Relaxed structures: P63/mmc Zr(0001) on Fm-3m HfO2(111)

4 cells of Zr(0001) on 3 of HfO2(111), with [2-1-10] along [1-21]; the film is strained by −4.7% and −4.7% in the plane and +3.6% along its normal. The learned potential PET-MAD placed the film on the substrate, for up to three pairs of terminations. DFT then relaxed up to 6 Å on each side of the interface, with the rest of the substrate held and the rest of the film rigid, and the same atoms of each slab alone.

The interface (Hf21O42Zr20), relaxed in r2SCAN+rVV10:
83
Lattice="0 6.1702 0 -5.3435 -3.0851 0 0 0 44.8" pbc="T T F"
O -5.342 -1.029 6.633
O -3.56 2.056 6.633
O -1.779 5.141 6.633
Hf -3.565 -0.006 7.432
Hf -1.784 3.079 7.432
Hf -0.003 6.164 7.432
O -5.343 1.027 8.164
O -1.78 1.027 8.164
O -3.561 4.112 8.164
O -3.562 -0.002 9.566
O -1.781 3.083 9.566
O 0 6.168 9.566
Hf -3.568 -2.059 10.308
Hf -1.787 1.026 10.308
Hf -0.006 4.111 10.308
O -3.563 2.055 11.035
O 0 2.055 11.035
O -1.782 5.14 11.035
O -3.562 -2.057 12.503
O -1.781 1.028 12.503
O 0 4.114 12.503
Hf -1.781 -1.028 13.23
Hf -3.562 2.057 13.23
Hf 0 2.057 13.23
O -3.562 0 13.957
O 0 0 13.957
O -1.781 3.085 13.957
O -1.781 -1.028 15.412
O -3.562 2.057 15.412
O 0 2.057 15.412
Hf -3.562 0 16.139
Hf 0 0 16.139
Hf -1.781 3.085 16.139
O -3.562 -2.057 16.866
O -1.781 1.028 16.866
O 0 4.114 16.866
O -3.562 0 18.32
O 0 0 18.32
O -1.781 3.085 18.32
Hf -3.562 -2.057 19.047
Hf -1.781 1.028 19.047
Hf 0 4.114 19.047
O -1.781 -1.028 19.775
O -3.562 2.057 19.775
O 0 2.057 19.775
O -1.781 1.029 21.25
O -3.562 4.112 21.246
O -0.001 4.112 21.2
Hf -3.565 2.053 21.963
Hf 0 2.059 21.963
Hf -1.78 5.141 21.964
O -3.614 0.024 22.688
O -5.34 3.026 22.691
O -1.734 3.118 22.695
O -1.862 -0.97 24.18
O -0.006 1.958 24.177
O -3.476 2.092 24.179
Hf -3.62 0.012 24.896
Hf -5.332 3.028 24.893
Hf -1.743 3.12 24.895
O -0.004 4.112 25.375
O -3.562 4.107 25.917
O -1.774 1.034 25.977
Zr -5.341 -1.97 27.642
Zr -2.587 -0.54 27.646
Zr -2.738 2.523 27.649
Zr -0.001 4.108 27.642
Zr -3.54 -2.025 30.307
Zr -0.871 -0.463 30.298
Zr -3.532 1.032 30.309
Zr -0.903 2.577 30.312
Zr -2.673 -0.52 33.044
Zr -0.001 1.022 33.044
Zr -2.673 2.565 33.044
Zr -0.001 4.108 33.044
Zr -3.569 1.014 35.714
Zr -0.898 2.556 35.714
Zr -3.569 4.099 35.714
Zr -0.898 5.641 35.714
Zr -2.722 -0.539 38.206
Zr -0.05 1.004 38.206
Zr -2.722 2.546 38.206
Zr -0.05 4.089 38.206

The strained slab of P63/mmc Zr(0001) alone (Zr20), relaxed in r2SCAN+rVV10:
20
Lattice="0 6.1702 0 -5.3435 -3.0851 0 0 0 24" pbc="T T F"
Zr -5.328 1.054 6.655
Zr -5.329 -2.057 6.997
Zr -2.71 -0.555 7.008
Zr -2.694 2.595 7.011
Zr -3.569 1.023 9.442
Zr -0.844 2.611 9.415
Zr -0.859 5.622 9.428
Zr -3.548 4.102 9.623
Zr -2.681 -0.507 12.222
Zr -0.009 1.036 12.222
Zr -2.681 2.578 12.222
Zr -0.009 4.121 12.222
Zr -3.577 -2.058 14.892
Zr -0.906 -0.516 14.892
Zr -3.577 1.027 14.892
Zr -0.906 2.57 14.892
Zr -2.73 -0.526 17.384
Zr -0.058 1.017 17.384
Zr -2.73 2.559 17.384
Zr -0.058 4.102 17.384
